Relaxed structures: amorphous SiO2/HfO2 with an oxide layer of 50% Be and 50% Nd

Each slab has the added oxide between SiO2 below and HfO2 above. Learned potentials melted, quenched and relaxed it. DFT then relaxed only its middle, for up to 12 steps.

A slab (Be4Hf24Nd4O106Si24), relaxed in r2SCAN:
162
Lattice="10.5 0 0 0 10.5 0 0 0 29" pbc="T T F"
O 5.676 0.878 5.372
O 5.989 3.707 5.505
O 4.788 8.552 5.588
O 7.83 5.786 5.78
O 5.156 6.067 6.135
O -0.001 6.681 6.227
Si 5.198 10.013 6.192
Si 5.959 2.256 6.255
Si 6.423 5.077 6.281
O 2.629 6.923 6.267
Si 4.192 7.309 6.495
O 2.158 2.069 6.649
O 1.403 4.589 6.644
Si 8.938 6.659 6.635
O 8.448 8.192 6.628
O 8.978 0.225 6.863
O 7.445 2.252 6.878
O 3.774 10.405 6.861
Si 1.363 6.176 6.967
O 10.113 2.678 7.17
O 6.44 9.789 7.213
Si 1.163 3.161 7.331
Si 3.377 1.341 7.445
O 4.737 2.256 7.355
Si 8.029 9.513 7.421
Si 8.837 1.728 7.475
O 6.666 4.734 7.875
O 8.926 6.031 8.145
O 4.245 7.67 8.092
O 1.363 6.406 8.595
O 6.693 7.176 8.716
Si 7.486 5.762 8.829
O 2.813 1.052 8.942
O 1.645 3.34 8.886
O 8.263 9.516 9.031
O 8.643 1.626 9.083
Si 5.213 7.354 9.333
Si 2.443 2.342 9.879
Si 8.51 0.303 9.992
O 4.817 5.849 9.957
Si 1.338 6.446 10.217
O 3.716 3.255 10.329
O 7.831 5.168 10.283
O 5.166 8.499 10.448
O 10.337 6.074 10.649
O 9.962 0.155 10.658
Si 3.924 4.795 10.825
O 1.643 7.917 10.833
O 2.438 5.443 10.914
O 7.364 0.503 11.087
O 1.568 1.788 11.11
Si 9.147 5.201 11.251
O 9.732 3.714 11.556
Si 0.458 0.799 11.726
Si 4.884 8.547 12.065
O 5.325 1.709 12.237
O 4.805 4.463 12.247
Si 1.904 8.612 12.286
O 3.417 9.149 12.313
Si 6.516 0.604 12.463
O 1.046 9.998 12.453
O 8.624 5.833 12.638
O 4.953 7.073 12.615
O 5.925 9.602 12.754
O 10.147 1.541 12.939
Be 5.487 5.756 12.972
Si 9.902 3.163 13.088
Si 4.794 2.932 13.187
O 1.375 7.8 13.551
O 3.283 2.884 13.675
O 8.372 3.489 13.713
O 7.418 0.93 13.756
O 0.524 3.794 13.984
Si 8.003 5.154 13.985
O 6.461 5.578 14.104
O 5.899 3.073 14.342
Be 7.378 2.362 14.508
Be 1.547 6.921 14.803
Nd 0.098 9.779 14.834
O 2.522 5.755 14.932
O 8.748 8.403 14.908
O 2.177 10.464 15.127
Hf 2.242 3.802 15.166
O 8.825 5.499 15.277
Nd 6.871 9.683 15.573
O 5.175 0.917 15.735
O 4.782 8.572 15.67
O 0.682 7.546 16.009
O 7.669 2.349 16.063
Hf 3.696 10.184 16.2
O 3.947 3.815 16.257
Nd 4.69 6.219 16.293
Hf 9.039 7.114 16.393
Hf 5.655 2.743 16.568
O 1.189 2.839 16.673
O 9.646 10.292 16.887
O 7.164 7.675 16.966
O 6.319 4.676 17.149
Be 1.762 1.782 17.634
Nd 9.381 3.008 17.608
O 9.721 5.345 17.641
O 2.651 6.105 17.609
O 2.795 9.018 17.708
O 3.229 1.146 17.759
O 6.331 10.06 17.825
Hf 1.383 7.614 17.99
O 9.795 7.891 18.273
O 5.984 2.358 18.522
O 5.127 6.624 18.618
O 0.924 0.979 18.674
Hf 6.384 8.171 18.787
Hf 9.801 10.137 18.836
O 8.566 1.284 19.02
Hf 6.291 4.933 19.119
Hf 2.744 10.349 19.234
Hf 6.707 0.735 19.347
Hf 2.581 5.006 19.299
Hf 9.508 6.017 19.447
O 7.594 6.646 19.433
O 8.196 4.156 19.614
O 1.093 6.463 19.615
O 1.131 3.804 19.659
O 4.444 4.185 19.718
O 1.102 9.157 19.652
O 7.934 9.345 19.724
O 4.63 9.432 19.719
O 2.8 5.24 21.344
O 6.297 5.243 21.344
O 9.791 5.244 21.345
O 2.799 10.49 21.345
O 6.298 10.494 21.346
O 9.791 10.495 21.346
O 2.803 2.714 21.536
O 6.304 2.717 21.542
O 9.803 2.718 21.542
O 2.804 7.965 21.537
O 6.304 7.967 21.542
O 9.802 7.969 21.542
Hf 1.053 3.831 21.828
Hf 4.553 3.832 21.828
Hf 8.052 3.834 21.831
Hf 1.054 9.081 21.829
Hf 4.554 9.081 21.83
Hf 8.052 9.084 21.833
Hf 2.803 1.245 22.928
Hf 6.303 1.246 22.931
Hf 9.802 1.248 22.931
Hf 2.804 6.494 22.927
Hf 6.303 6.494 22.93
Hf 9.802 6.497 22.93
O 1.05 5.202 23.296
O 4.553 5.2 23.3
O 8.048 5.204 23.303
O 1.05 10.452 23.298
O 4.554 10.451 23.301
O 8.048 10.455 23.306
O 1.056 2.393 23.355
O 4.551 2.393 23.355
O 8.054 2.396 23.357
O 1.056 7.642 23.354
O 4.553 7.642 23.356
O 8.055 7.645 23.358

A slab (Be4Hf24Nd4O106Si24), relaxed in r2SCAN:
162
Lattice="10.5 0 0 0 10.5 0 0 0 28" pbc="T T F"
O 1.223 1.496 5.092
O 0.797 4.043 5.084
O 8.543 4.627 5.06
O 10.306 6.548 5.082
O 5.775 4.204 5.321
O 3.434 2.932 5.376
O 0.224 9.252 5.42
Si 10.056 5 5.565
Si 1.808 2.898 5.7
Si 1.114 0.074 5.873
Si 7.151 4.893 5.884
O 6.842 6.506 5.917
O 2.092 7.518 5.913
O 2.669 10.062 5.926
Si 0.482 7.724 5.965
O 4.549 8.046 6.223
Si 4.738 3.371 6.279
Si 3.081 8.616 6.56
Si 5.918 7.465 6.854
O 5.706 2.26 7.049
O 0.391 0.531 7.241
O 10.038 4.964 7.196
O 1.788 3.089 7.338
O 7.397 4.171 7.331
O 6.677 8.809 7.335
O 8.363 1.619 7.426
O 4.088 4.281 7.475
O 0.072 7.45 7.54
Si 7.131 2.637 7.816
Si 9.507 0.617 8.048
O 5.611 6.534 8.146
O 2.691 8.867 8.126
Si 2.647 4.184 8.21
O 1.87 5.605 8.2
Si 0.286 5.98 8.221
O 8.942 9.605 8.153
Si 7.537 9.067 8.681
O 4.555 0.235 8.874
O 2.038 0.662 9.336
Si 3.138 9.955 9.311
O 9.992 1.353 9.439
O 6.564 2.435 9.443
O 10.072 5.94 9.635
Si 6.344 6.37 9.598
O 7.358 7.698 9.601
O 7.021 10.33 9.585
O 2.939 3.649 9.678
O 7.217 4.985 9.834
Si 5.703 0.714 9.909
Si 0.857 1.117 10.326
Si 7.038 3.609 10.706
O 5.106 6.173 10.653
O 3.291 9.386 10.789
Si 2.265 3.76 11.141
Si 0.172 6.14 11.131
O 0.839 7.631 11.154
O 1.397 2.364 11.265
O 1.253 4.973 11.271
O 0.383 10.381 11.268
O 5.324 0.857 11.403
O 8.178 2.905 11.533
O 5.941 4.01 11.844
Si 4.815 5.218 11.967
O 3.488 4.263 12.091
Si 0.604 8.961 12.052
O 9.589 5.935 12.264
O 5.601 8.665 12.563
O 9.613 8.79 12.748
Hf 3.995 9.955 12.682
Nd 8.323 0.434 12.809
O 7.475 6.724 13.125
O 1.812 9.213 13.117
Be 9.022 7.119 13.193
O 3.337 1.246 13.336
O 4.933 6.17 13.256
Si 6.051 7.422 13.503
O 9.777 1.798 13.631
Nd 8.352 4.283 13.578
O 6.407 0.646 13.973
Nd 1.259 1.244 14.533
O 9.799 7.164 14.571
Be 9.737 8.704 14.57
Nd 4.913 2.261 14.707
O 1.913 6.454 14.73
O 3.827 9.35 14.683
O 6.415 4.21 14.899
O 8.517 9.681 14.909
O 6.102 7.904 15.035
O 9.825 4.562 15.217
Be 0.228 6.043 15.191
Hf 2.138 8.38 15.159
O 2.919 4.073 15.294
O 0.439 9.495 15.33
Be 3.033 5.606 15.399
Hf 6.524 9.817 15.598
O 5.244 0.673 16.279
O 3.032 1.752 16.339
O 4.149 6.185 16.413
O 7.894 1.074 16.608
O 0.322 1.198 16.621
Si 3.066 3.339 16.743
Hf 5.979 5.071 16.653
O 7.771 6.23 16.749
O 0.375 6.067 16.791
Hf 9.41 10.245 16.825
O 4.64 3.551 17.146
Hf 9.255 4.832 17.152
O 2.201 8.181 17.155
O 7.372 9.13 17.32
O 7.312 3.855 17.569
O 1.903 3.604 17.801
Hf 4.267 0.615 18.007
O 9.735 8.582 17.992
O 4.512 9.184 17.98
Hf 4.024 7.308 18.18
Hf 7.772 2.062 18.321
O 9.619 3.261 18.3
Hf 0.741 7.264 18.292
Hf 7.827 7.512 18.302
Hf 0.777 2.044 18.351
O 5.91 6.456 18.56
O 2.374 0.8 18.831
O 9.427 0.762 18.783
O 6.027 1.064 18.849
O 9.407 6.14 18.839
O 2.454 6.297 18.896
O 0.687 2.121 20.466
O 4.194 2.117 20.461
O 7.699 2.117 20.461
O 0.697 7.373 20.475
O 4.203 7.372 20.467
O 7.698 7.37 20.47
O 0.695 4.847 20.664
O 4.198 4.844 20.652
O 7.697 4.843 20.661
O 0.693 10.092 20.667
O 4.194 10.092 20.66
O 7.697 10.089 20.663
Hf 2.444 0.709 20.95
Hf 5.946 0.706 20.944
Hf 5.948 5.961 20.949
Hf 9.444 0.71 20.951
Hf 2.448 5.963 20.951
Hf 9.445 5.962 20.957
Hf 4.196 3.374 22.043
Hf 7.694 3.37 22.047
Hf 0.694 3.374 22.051
Hf 0.695 8.625 22.06
Hf 4.197 8.623 22.053
Hf 7.695 8.622 22.057
O 2.443 2.082 22.417
O 5.946 2.078 22.413
O 9.441 2.079 22.424
O 2.454 7.331 22.425
O 5.947 7.328 22.426
O 9.444 7.33 22.432
O 2.449 4.522 22.473
O 5.943 4.52 22.474
O 9.443 4.521 22.481
O 2.445 9.774 22.481
O 5.945 9.772 22.477
O 9.443 9.773 22.485

A slab (Be4Hf24Nd4O106Si24), relaxed in r2SCAN:
162
Lattice="10.5 0 0 0 10.5 0 0 0 29" pbc="T T F"
O 5.078 5.465 5.508
O 4.267 8.167 5.455
O 4.216 2.88 5.583
O 3.462 0.288 5.698
O 9.48 2.924 5.895
O 6.843 3.628 5.947
O 1.594 2.156 5.977
Si 5.203 6.975 6.134
O 1.657 8.867 6.094
Si 5.261 3.991 6.208
O 6.788 7.422 6.236
Si 3.259 9.254 6.205
O 10.28 0.239 6.33
Si 3.172 1.799 6.254
O 8.656 5.58 6.418
Si 0.085 1.847 6.526
Si 8.335 3.964 6.522
O 9.494 8.159 6.466
Si 0.212 9.227 6.817
Si 8.275 7.118 6.898
O 4.516 6.729 7.574
O 4.916 3.97 7.821
O 3.715 9.208 7.776
O 3.427 1.845 7.865
O 0.013 2.103 8.128
O 8.313 3.641 8.102
O 0.502 9.185 8.436
O 8.092 7.309 8.518
Si 3.869 7.798 8.573
Si 4.4 2.756 8.794
Si 9.313 2.744 8.996
O 2.362 7.375 9.001
O 5.733 1.923 9.189
O 8.396 1.527 9.489
Si 1.025 8.135 9.528
O 10.279 7.165 9.95
Si 8.642 7.277 10.031
O 4.697 7.901 9.96
O 3.531 3.176 10.083
O 9.969 3.683 10.129
Si 6.97 1.707 10.244
O 8.14 8.646 10.724
O 1.365 9.046 10.83
O 7.97 6.12 10.948
O 7.043 0.378 11.169
O 7.079 2.969 11.239
Si 2.99 2.61 11.523
Si 4.371 7.598 11.522
O 3.349 0.996 11.575
Si 0.1 3.752 11.617
O 3.017 6.694 11.64
O 1.348 2.704 11.673
Si 8.097 9.819 11.823
O 0.742 5.221 11.924
O 5.671 6.893 12.195
O 9.731 9.906 12.233
O 4.065 9.002 12.294
Si 0.68 9.171 12.287
Si 7.193 6.26 12.396
O 9.352 3.407 12.623
Si 1.753 6.291 12.591
Si 7.69 3.305 12.726
O 3.715 3.386 12.694
Si 3.336 10.38 12.739
O 7.042 4.777 13.032
O 0.839 7.669 12.965
O 1.715 10.116 13.165
O 7.407 9.69 13.281
O 8.056 7.157 13.403
O 7.171 2.279 13.837
O 2.359 5.837 13.997
O 3.906 0.372 14.149
Be 7.78 8.457 14.072
Nd 4.04 4.13 14.727
Nd 6.109 0.667 14.973
Be 5.744 8.058 15.179
O 1.927 3.156 15.298
O 5.919 6.523 15.388
Nd 1.709 0.681 15.534
O 7.187 8.568 15.504
Nd 1.518 7.109 15.739
O 4.443 8.495 15.842
O 4.712 2.219 15.905
O 10.13 2.253 15.884
O -0.001 5.166 15.853
O 0.386 9.177 15.881
Si 0.531 3.614 15.952
Be 7.221 7.038 16.101
Be 4.667 6.916 16.287
O 3.615 5.798 16.4
O 7.985 6.731 17.398
O 5.733 0.189 17.498
O 3.137 0.331 17.574
O 8.512 0.313 17.637
O 0.556 3.675 17.648
O 0.585 0.485 17.659
O 0.086 7.275 17.745
O 2.661 7.796 17.703
Hf 9.947 9.266 17.713
O 8.494 3.716 17.804
O 5.722 3.808 17.756
O 5.307 7.158 17.838
Hf 4.565 2.01 17.892
O 3.2 3.632 17.905
Hf 9.701 2.012 18.042
Hf 9.64 5.455 17.964
Hf 4.377 9.072 17.966
Hf 4.441 5.28 18.23
Hf 7.11 0.168 19.164
Hf 7.007 7.217 19.234
Hf 1.899 0.353 19.289
Hf 1.815 3.732 19.326
Hf 7.093 3.718 19.273
Hf 1.617 7.356 19.305
O 5.998 1.925 19.377
O 0.657 5.477 19.372
O 5.907 9.002 19.393
O 0.643 9.16 19.381
O 8.444 8.891 19.466
O 0.651 2.055 19.565
O 5.969 5.473 19.634
O 3.246 1.935 19.725
O 8.466 1.959 19.712
O 3.134 5.582 19.72
O 8.494 5.575 19.688
O 3.222 9.139 19.727
O 2.075 0.267 21.373
O 7.324 0.264 21.373
O 2.075 3.765 21.374
O 7.322 3.766 21.375
O 2.075 7.266 21.372
O 7.325 7.262 21.372
O 4.602 0.266 21.574
O 9.855 0.263 21.573
O 4.602 3.769 21.573
O 9.852 3.76 21.574
O 4.603 7.267 21.571
O 9.853 7.264 21.57
Hf 3.492 2.017 21.857
Hf 8.742 2.012 21.858
Hf 3.491 5.518 21.858
Hf 8.742 5.513 21.857
Hf 3.492 9.015 21.858
Hf 8.743 9.014 21.857
Hf 0.831 0.262 22.96
Hf 6.077 0.265 22.96
Hf 0.828 3.761 22.96
Hf 6.077 3.766 22.961
Hf 0.827 7.262 22.959
Hf 6.08 7.264 22.959
O 2.126 2.013 23.331
O 7.372 2.014 23.329
O 2.126 5.516 23.331
O 7.376 5.517 23.332
O 2.126 9.014 23.331
O 7.375 9.017 23.329
O 4.932 2.018 23.386
O 10.185 2.011 23.385
O 4.935 5.518 23.384
O 10.185 5.512 23.382
O 4.934 9.015 23.384
O 10.185 9.012 23.384

A slab (Be4Hf24Nd4O106Si24), relaxed in r2SCAN:
162
Lattice="10.5 0 0 0 10.5 0 0 0 29" pbc="T T F"
O 6.141 0.869 5.496
O 4.824 8.987 5.617
O 6.362 3.542 5.722
O 5.346 5.989 5.674
O 8.602 1.873 5.783
O 3.577 0.885 6.116
Si 7.016 2.098 6.123
Si 4.957 0.007 6.224
O 10.083 3.88 6.246
O 0.947 1.643 6.257
O 9.335 6.486 6.307
Si 5.143 7.518 6.284
O 1.465 5.712 6.35
Si 9.977 2.309 6.591
Si 5.979 4.816 6.652
Si 10.425 5.354 6.802
O 6.708 7.78 6.764
Si 2.174 0.802 6.937
O 1.809 9.721 6.908
O 3.753 7.246 7.147
Si 7.979 6.825 7.182
O 7.331 5.355 7.371
Si 2.366 6.455 7.501
O 6.782 2.084 7.735
O 5.356 10.391 7.821
O 5.014 4.557 7.933
O 1.222 7.476 8.046
O 9.706 1.882 8.138
Si 1.21 9.049 8.256
O 10.347 5.186 8.417
O 2.41 1.189 8.533
O 8.545 7.534 8.502
O 10.334 9.829 8.531
Si 6.513 0.741 8.592
O 2.702 5.34 8.628
O 7.905 10.429 8.611
Si 9.359 0.531 8.972
Si 4.13 4.897 9.249
O 2.224 9.39 9.517
O 4.883 6.243 9.764
Si 2.504 0.428 9.981
Si 10.188 5.178 10.037
O 6.229 1.125 10.101
Si 8.356 7.298 10.108
O 4.013 3.866 10.445
O 8.684 5.728 10.35
O 9.335 0.753 10.553
O 9.581 8.199 10.716
O 0.69 6.21 10.821
O 3.828 0.736 10.871
O 10.373 3.832 10.91
O 6.9 7.46 10.889
O 1.376 0.904 11.039
Si 5.448 6.73 11.176
Si 5.333 1.117 11.419
Si 10.43 0.766 11.73
Si 0.291 7.545 11.651
O 4.362 7.677 11.875
Si 4.591 3.95 11.987
O 1.732 8.239 11.984
O 5.558 2.645 12.06
O 5.558 5.332 12.113
Si 10.055 3.637 12.536
O 10.048 2.004 12.649
O 5.696 0.253 12.687
O 10.368 9.996 12.707
Si 3.009 7.613 12.831
O 3.399 3.729 13.001
O 8.581 4.069 12.985
O 9.951 7.458 13.067
O 2.603 6.16 13.321
Be 2.216 4.678 13.351
O 0.725 4.139 13.562
Si 9.889 8.93 13.835
Nd 3.725 0.59 14.138
Nd 7.486 1.822 14.121
O 3.418 8.571 14.098
Nd 7.361 5.691 14.206
O 8.47 9.354 14.475
O 6.749 3.766 15.102
O 0.367 8.793 15.11
O 9.438 1.721 15.197
O 5.429 6.895 15.206
Be 4.052 7.583 15.234
O 5.547 0.99 15.349
O 2.183 2.408 15.425
Hf 0.259 2.958 15.794
O 8.517 6.921 15.809
O 2.655 0.064 16.06
O 9.09 4.245 16.159
Be 7.518 3.737 16.463
O 3.049 7.383 16.477
Hf 8.859 8.884 16.456
Be 2.739 1.563 16.583
Hf 1.645 9.005 16.716
O 7.413 10.028 17.218
Hf 5.737 0.825 17.32
O 0.805 4.706 17.294
O 10.377 9.941 17.299
O 7.235 2.356 17.399
Hf 9.407 5.869 17.369
Nd 5.767 6.673 17.441
O 4.751 9.322 17.365
O 0.498 7.248 17.485
O 3.924 1.935 17.599
O 0.487 2.09 17.652
O 7.251 4.912 17.691
O 4.127 5.052 17.902
Hf 2.281 6.131 17.972
O 8.211 7.704 18.176
O 2.075 9.93 18.647
Hf 0.283 0.459 18.987
Hf 3.828 3.402 19.06
Hf 7.659 3.434 19.071
Hf 0.536 3.618 19.104
O 9.343 4.827 19.155
Hf 4.002 9.208 19.167
Hf 7.367 9.293 19.217
O 5.728 0.056 19.345
O 2.781 7.481 19.357
O 2.188 4.731 19.467
O 9.363 2.269 19.619
O 5.739 2.874 19.585
O 5.716 7.835 19.555
O 9.131 10.099 19.6
O 2.098 2.191 19.654
O 7.505 3.552 21.249
O 0.502 8.802 21.247
O 3.997 8.804 21.247
O 7.505 8.802 21.245
O 0.504 3.552 21.252
O 3.997 3.555 21.25
O 0.506 1.026 21.442
O 4.005 1.029 21.441
O 7.506 1.027 21.443
O 0.508 6.274 21.443
O 4.005 6.278 21.442
O 7.507 6.276 21.437
Hf 2.255 2.147 21.735
Hf 5.757 2.144 21.733
Hf 9.257 2.144 21.735
Hf 2.255 7.395 21.733
Hf 5.757 7.394 21.728
Hf 9.258 7.393 21.73
Hf 0.506 4.809 22.836
Hf 4.005 4.812 22.833
Hf 7.507 4.81 22.83
Hf 0.505 10.057 22.832
Hf 4.005 10.061 22.831
Hf 7.506 10.056 22.83
O 2.255 3.519 23.207
O 5.755 3.52 23.201
O 9.256 3.517 23.205
O 2.253 8.768 23.203
O 5.756 8.768 23.196
O 9.255 8.765 23.199
O 2.257 0.71 23.261
O 5.756 0.708 23.26
O 9.257 0.707 23.262
O 2.258 5.961 23.263
O 5.759 5.96 23.257
O 9.255 5.959 23.259

A slab (Be4Hf24Nd4O106Si24), relaxed in r2SCAN:
162
Lattice="10.5 0 0 0 10.5 0 0 0 29" pbc="T T F"
O 1.266 4.502 5.441
O 9.204 5.132 5.618
O 0.423 7.21 5.55
O 2.024 1.841 5.767
O 6.231 4.824 5.806
O 1.295 9.807 5.835
O 7.524 7.031 5.875
Si 0.225 5.643 6.006
O 9.134 9.117 5.989
O 6.347 9.361 5.956
O 3.734 3.728 6.15
Si 7.704 5.474 6.213
Si 2.143 3.384 6.27
Si 0.193 8.676 6.275
Si 7.675 8.526 6.437
O 3.873 10.435 6.358
Si 2.305 0.413 6.5
Si 4.957 4.532 6.835
Si 5.14 9.681 7.032
O 4.251 5.845 7.473
O 0.579 5.734 7.6
O 1.551 3.405 7.812
O 7.866 5.01 7.761
O 4.654 8.32 7.771
O 0.396 8.59 7.866
O 2.048 0.667 8.084
O 5.615 3.677 8.052
O 7.579 8.41 8.062
O 5.914 10.472 8.233
O 7.849 2.363 8.501
Si 7.139 3.821 8.581
Si 4.088 7.032 8.561
Si 1.022 4.642 8.724
O 2.556 7.418 8.911
Si 7.001 9.549 9.056
Si 1.189 8.236 9.214
O 10.293 1.384 9.27
Si 1.273 0.735 9.478
Si 8.721 1.505 9.617
O 8.224 10.473 9.553
O 2.272 4.496 9.848
O 10.272 4.689 9.772
O 4.738 6.635 9.959
O 1.307 9.68 10.009
O 6.966 4.314 10.102
O 0.178 7.343 10.086
O 2.092 1.783 10.371
O 6.447 8.893 10.404
Si 2.676 3.235 10.818
Si 10.131 5.977 10.784
O 8.503 6.317 10.844
O 4.29 2.961 11.005
O 8.491 2.055 11.111
Si 7.322 5.281 11.327
O 5.056 0.419 11.484
Si 4.608 6.723 11.614
Si 5.723 9.454 11.802
O 6.114 6.103 11.982
O 4.599 8.314 12.038
Si 4.944 1.915 12.08
O 0.227 5.973 12.231
O 2.031 3.384 12.317
O 3.396 5.998 12.306
Nd 8.694 8.342 12.318
O 8.061 4.342 12.418
Si 8.036 2.697 12.538
O 6.385 2.395 12.709
O 6.885 9.536 12.874
O 3.969 1.97 13.396
O 1.453 0.984 13.613
Si 2.322 2.288 13.554
O 9.923 9.532 13.596
O 8.905 2.322 13.786
Nd 1.721 5.55 13.906
O 8.325 6.904 14.09
Be 8.769 5.445 14.294
Be 0.451 10.478 14.255
O 10.142 4.811 14.633
O 2.173 3.38 14.758
O 4.916 5.137 15.128
O 7.669 4.601 15.162
Nd 5.629 3.008 15.278
Hf 9.294 3.263 15.669
Hf 6.448 6.194 15.724
Nd 8.742 8.711 15.679
O 0.49 10.095 15.791
O 6.586 8.108 15.91
O 0.722 7.407 16.066
O 7.8 1.986 16.179
O 3.582 2.084 16.203
O 0.509 2.239 16.157
Be 1.234 8.848 16.347
Si 2.068 2.804 16.451
O 2.049 4.292 17.155
O 9.526 4.549 17.391
O 5.764 2.775 17.594
O 8.82 7.185 17.615
O 1.937 9.427 17.595
O 8.982 10.088 17.608
O 5.764 0.192 17.747
Hf 0.435 0.606 17.714
O 6.364 5.703 17.66
Hf 0.191 6.3 17.712
O 2.035 1.846 17.988
Hf 7.489 1.35 18.072
Hf 4.122 1.517 18.155
O 9.547 2.013 18.433
O 2.134 6.562 18.443
Be 7.502 6.565 18.508
Hf 5.82 4.266 19.107
Hf 2.513 4.661 19.125
O 3.977 3.157 19.224
O 4.092 8.145 19.177
Hf 5.63 9.272 19.241
Hf 9.188 3.814 19.259
O 0.16 7.724 19.261
O 7.192 7.958 19.255
Hf 2.157 8.477 19.316
Hf 9.008 8.919 19.267
O 7.372 2.863 19.43
O 0.464 4.945 19.579
O 7.719 5.368 19.64
O 0.454 10.332 19.602
O 7.549 0.014 19.721
O 4.075 0.229 19.714
O 4.229 5.498 19.726
O 2.291 4.137 21.318
O 5.795 4.128 21.322
O 9.291 4.132 21.319
O 2.286 9.383 21.318
O 5.793 9.379 21.323
O 9.283 9.382 21.322
O 2.292 1.407 21.52
O 5.792 1.404 21.527
O 9.29 1.407 21.522
O 2.289 6.659 21.504
O 5.788 6.653 21.512
O 9.287 6.657 21.508
Hf 0.538 0.293 21.808
Hf 4.039 0.293 21.814
Hf 7.54 0.29 21.815
Hf 0.538 5.542 21.796
Hf 4.037 5.54 21.802
Hf 7.539 5.538 21.802
Hf 2.292 2.879 22.904
Hf 5.793 2.875 22.909
Hf 9.293 2.878 22.906
Hf 2.288 8.123 22.898
Hf 5.79 8.12 22.902
Hf 9.288 8.121 22.901
O 0.543 1.727 23.335
O 4.041 1.727 23.341
O 7.543 1.725 23.343
O 0.54 4.168 23.27
O 4.039 4.166 23.274
O 7.543 4.165 23.277
O 0.539 6.971 23.324
O 4.036 6.971 23.328
O 7.538 6.969 23.329
O 0.534 9.412 23.273
O 4.034 9.411 23.276
O 7.537 9.409 23.282

A slab (Be4Hf24Nd4O106Si24), relaxed in r2SCAN:
162
Lattice="10.5 0 0 0 10.5 0 0 0 29" pbc="T T F"
O 4.432 2.27 5.436
O 1.666 3.479 5.553
O 6.175 0.134 5.721
O 9.395 3.806 5.78
O 7.003 2.709 5.854
O 8.606 9.774 6.105
Si 5.783 1.675 6.163
Si 3.135 2.977 6.169
O 7.207 5.324 6.396
O 6.801 7.912 6.378
O 0.163 8.031 6.428
Si 0.353 3.848 6.504
Si 7.929 3.869 6.506
Si 7.053 9.508 6.547
O 0.58 0.2 6.661
O 3.737 4.37 6.734
Si 10.016 9.482 6.844
O 2.503 6.864 6.881
O 0.433 5.36 7.121
O 2.725 1.775 7.174
Si 6.63 6.561 7.283
Si 0.928 6.899 7.334
Si 3.577 5.791 7.48
O 5.041 6.431 7.571
Si 1.262 1.297 7.664
O 0.365 2.667 7.651
O 5.627 1.62 7.797
O 8.175 3.65 8.093
O 6.676 9.743 8.12
O 9.646 9.429 8.412
O 7.392 6.573 8.727
Si 6.426 0.661 8.855
O 2.892 5.455 8.911
O 0.65 7.372 8.889
O 1.536 0.612 9.093
O 7.923 1.244 9.118
Si 8.202 2.809 9.446
Si 10.136 8.444 9.634
O 3.1 2.695 9.928
O 4.956 4.633 10.024
Si 3.368 4.356 10.081
Si 2.669 1.065 10.195
Si 7.189 7.311 10.152
O 3.722 10.278 10.237
O 9.508 3.025 10.338
O 8.687 7.905 10.33
O 5.992 0.538 10.409
O 7.069 3.386 10.438
O 5.933 8.368 10.422
O 0.386 8.832 10.982
Si 5.128 9.757 10.966
Si 6.146 4.536 11.107
O 6.781 6.101 11.231
O 2.844 4.922 11.512
O 9.652 5.488 11.531
O 2.062 1.049 11.677
Si 9.706 3.924 11.692
O 0.632 3.312 12.077
O 5.761 3.972 12.523
Nd 10.149 7.417 12.556
O 5.211 9.675 12.55
Si 1.469 2.116 12.711
O 8.665 3.503 12.958
Si 2.641 4.642 13.112
O 8.233 8.397 13.052
Nd 6.368 1.829 13.205
O 2.697 3.003 13.312
Nd 6.204 7.555 13.383
O 0.462 1.258 13.644
O 1.275 5.45 13.592
O 8.169 0.468 13.769
O 3.862 5.305 13.992
Be 9.38 1.296 14.11
O 7.757 5.812 14.343
Be 8.341 9.423 14.252
Si 8.259 4.265 14.403
O 5.128 1.675 15.007
O 7.148 3.285 15.001
O 10.102 9.402 15.054
O 2.732 0.452 15.274
O 9.573 4.152 15.382
O 5.129 7.036 15.416
O 7.481 8.472 15.407
Si 3.913 5.944 15.524
Hf 0.791 0.46 15.604
O 9.654 1.613 15.608
Hf 0.776 5.41 15.565
Be 8.081 6.81 15.586
O 1.974 3.775 15.693
O 9.725 6.813 15.658
Si 4.201 0.696 15.807
O 2.436 6.507 15.828
O 4.91 9.841 16.194
O 4.257 4.854 16.768
Hf 9.785 8.45 16.878
Hf 5.965 8.312 17.034
Nd 6.124 3.124 17.062
O 7.421 6.709 17.098
Hf 9.527 2.824 17.188
O 4.015 1.657 17.256
O 7.829 1.594 17.382
O 1.022 1.894 17.359
O 0.44 10.013 17.392
Hf 2.511 3.334 17.457
O 0.481 4.492 17.64
O 0.978 7.555 17.727
O 4.13 7.599 17.743
O 8.233 4.14 17.898
O 8.402 9.241 18.079
Be 2.663 8.166 18.3
O 5.905 9.752 18.602
O 5.869 4.617 18.849
O 2.68 9.723 18.779
Hf 7.68 0.401 18.904
O 2.662 4.684 18.925
Hf 7.623 5.777 18.876
Hf 4.349 5.908 18.884
Hf 4.349 0.433 18.988
Hf 1.037 0.576 18.969
Hf 0.893 5.99 18.957
O 9.633 1.498 19.291
O 5.983 1.683 19.408
O 2.603 1.795 19.427
O 9.5 6.632 19.379
O 6.081 7.081 19.422
O 2.568 7.114 19.529
O 0.809 0.547 21.069
O 7.817 0.547 21.069
O 4.311 0.551 21.069
O 0.808 5.797 21.07
O 4.307 5.8 21.068
O 7.817 5.798 21.069
O 0.809 3.075 21.265
O 4.305 3.078 21.262
O 7.806 3.076 21.267
O 0.805 8.325 21.268
O 4.305 8.327 21.265
O 7.802 8.325 21.267
Hf 2.556 1.964 21.552
Hf 6.055 1.966 21.553
Hf 9.557 1.962 21.552
Hf 2.554 7.215 21.554
Hf 6.053 7.214 21.555
Hf 9.554 7.212 21.555
Hf 0.808 4.549 22.654
Hf 4.306 4.55 22.652
Hf 7.809 4.549 22.654
Hf 0.806 9.8 22.654
Hf 4.306 9.8 22.654
Hf 7.806 9.799 22.654
O 2.556 0.595 23.025
O 6.058 0.594 23.023
O 9.558 0.592 23.027
O 2.556 5.845 23.027
O 6.057 5.843 23.024
O 9.559 5.843 23.029
O 2.558 3.403 23.078
O 6.054 3.404 23.078
O 9.558 3.403 23.076
O 2.557 8.655 23.079
O 6.052 8.653 23.082
O 9.553 8.652 23.079
